Relaxed structures: Pm-3m LaZn(110) on F-43m ZnS(110)

1 cell of LaZn(110) on 1 of ZnS(110), with [001] along [1-10]; the film is strained by +1.6% and +1.6% in the plane and −1.4% along its normal. The learned potential PET-MAD placed the film on the substrate, for up to three pairs of terminations. DFT then relaxed up to 6 Å on each side of the interface, with the rest of the substrate held and the rest of the film rigid, and the same atoms of each slab alone.

The interface (5 La, 10 S and 15 Zn atoms), relaxed in r2SCAN+rVV10:
30
Lattice="3.7975 0 0 0 5.3705 0 0 0 43.2" pbc="T T F"
S 3.796 4.121 6.85
Zn 1.896 3.067 7.415
Zn 0.002 5.366 8.79
S 1.9 1.343 8.891
S 0.001 4.047 10.748
Zn 1.9 2.696 10.798
Zn 0 0 12.668
S 1.899 1.343 12.668
Zn 1.899 2.685 14.567
S 0 4.028 14.567
Zn 0 0 16.466
S 1.899 1.343 16.466
Zn 1.899 2.685 18.364
S 0 4.028 18.364
S 1.898 1.338 20.248
Zn 3.796 0.003 20.272
Zn 1.896 2.699 22.119
S 3.795 4.033 22.18
S 1.895 1.368 24.025
Zn 3.794 5.066 24.282
La 3.793 2.35 26.023
Zn 1.896 4.946 26.219
Zn 1.894 2.17 28.648
La 3.796 4.862 28.706
La 3.793 2.274 31.281
Zn 1.894 4.959 31.281
La 0.002 4.959 33.813
Zn 1.898 2.276 33.926
Zn 1.899 4.944 36.334
La 3.79 2.262 36.395

The strained slab of Pm-3m LaZn(110) alone (5 La and 5 Zn atoms), relaxed in r2SCAN+rVV10:
10
Lattice="3.7975 0 0 0 5.3705 0 0 0 24" pbc="T T F"
La 3.782 2.457 6.923
Zn 1.883 5.143 6.914
Zn 1.883 2.463 9.373
La 3.783 5.147 9.409
La 3.781 2.462 12.006
Zn 1.882 5.147 12.006
La 3.787 5.147 14.538
Zn 1.886 2.464 14.65
La 3.778 2.45 17.119
Zn 1.887 5.132 17.058
